Relaxed point defects in SrZnO2 (Pnma)

Each is one defect in a periodic cell, named by the atoms that it adds and removes. Nearby atoms may have rearranged, and its site needn't be the most stable one. Unless it was free, the lattice is the bulk crystal's, which may come from another functional.

One O vacancy (O47Sr24Zn24), relaxed in r2SCAN:
95
Lattice="-5.8177 -10.0103 0 0 -20.0205 0 11.6354 10.0103 11.3311" pbc="T T T"
O -1.396 -22.528 0.464
O -1.402 -19.186 0.458
O -1.396 -15.845 0.464
O -1.383 -12.512 0.463
O -1.365 -9.176 0.459
O -1.383 -5.84 0.463
Zn -1.702 -24.195 1.491
Zn -1.691 -20.857 1.487
Sr 1.13 -19.186 1.464
Zn -1.691 -17.515 1.487
Sr 1.128 -15.87 1.524
Zn -1.702 -14.178 1.491
Sr 1.128 -12.525 1.495
Zn -1.699 -10.844 1.476
Sr 1.148 -9.176 1.474
Zn -1.699 -7.509 1.476
Sr 1.128 -5.827 1.495
Sr 1.128 -2.483 1.524
O 2.649 -17.542 2.746
O 2.637 -10.849 2.741
O 2.637 -7.503 2.741
O 2.649 -0.81 2.746
O 2.631 -14.19 2.75
O 2.631 -4.162 2.75
O -0.268 -20.862 2.908
O -0.268 -17.51 2.908
O -0.28 -14.174 2.926
O -0.259 -10.854 2.907
O -0.259 -7.498 2.907
O -0.28 -4.179 2.926
Sr 4.177 0.834 4.138
Zn 1.215 -20.591 4.205
Zn 1.215 -17.781 4.205
Sr 3.992 -15.866 4.177
Zn 1.202 -14.23 4.19
Sr 4.069 -12.512 4.181
Zn 1.223 -10.875 4.174
Sr 4.016 -9.176 4.162
Zn 1.223 -7.478 4.174
Sr 4.069 -5.84 4.181
Zn 1.202 -4.123 4.19
Sr 3.992 -2.486 4.177
O 1.493 -15.939 5.166
O 1.521 -12.538 5.196
O 1.476 -9.176 5.178
O 1.521 -5.814 5.196
O 1.493 -2.413 5.166
O 4.271 -17.526 6.135
O 4.283 -14.186 6.138
O 4.252 -10.847 6.143
O 4.252 -7.506 6.143
O 4.283 -4.166 6.138
O 4.271 -0.826 6.135
Zn 4.617 -15.85 7.147
Sr 1.783 -14.172 7.143
Sr 1.784 -10.844 7.146
Zn 4.603 -9.176 7.14
Sr 1.784 -7.508 7.146
Sr 1.783 -4.18 7.143
Zn 4.617 -2.502 7.147
Sr 1.797 -20.907 7.203
Sr 1.797 -17.465 7.203
Zn 4.604 -12.513 7.153
Zn 4.604 -5.839 7.153
Zn 4.608 0.834 7.153
O 6.098 -15.852 8.402
O 6.099 -12.521 8.404
O 6.118 -9.176 8.363
O 6.099 -5.832 8.404
O 6.098 -2.5 8.402
O 6.097 0.834 8.403
O 3.186 -19.186 8.586
O 3.185 -15.849 8.59
O 3.186 -12.518 8.594
O 3.195 -9.176 8.594
O 3.186 -5.835 8.594
O 3.185 -2.503 8.59
Sr 4.696 -10.846 9.843
Zn 7.521 -9.176 9.841
Sr 4.696 -7.506 9.843
Zn 7.522 0.834 9.838
Sr 4.698 -17.517 9.851
Sr 4.696 -14.183 9.851
Zn 7.523 -12.53 9.86
Zn 7.523 -5.822 9.86
Sr 4.696 -4.169 9.851
Zn 7.521 -2.501 9.853
Sr 4.698 -0.835 9.851
Zn 7.521 4.169 9.853
O 7.2 -10.846 10.846
O 7.2 -7.506 10.846
O 7.197 -14.188 10.869
O 7.197 -4.164 10.869
O 7.2 -0.832 10.858
O 7.2 2.5 10.858
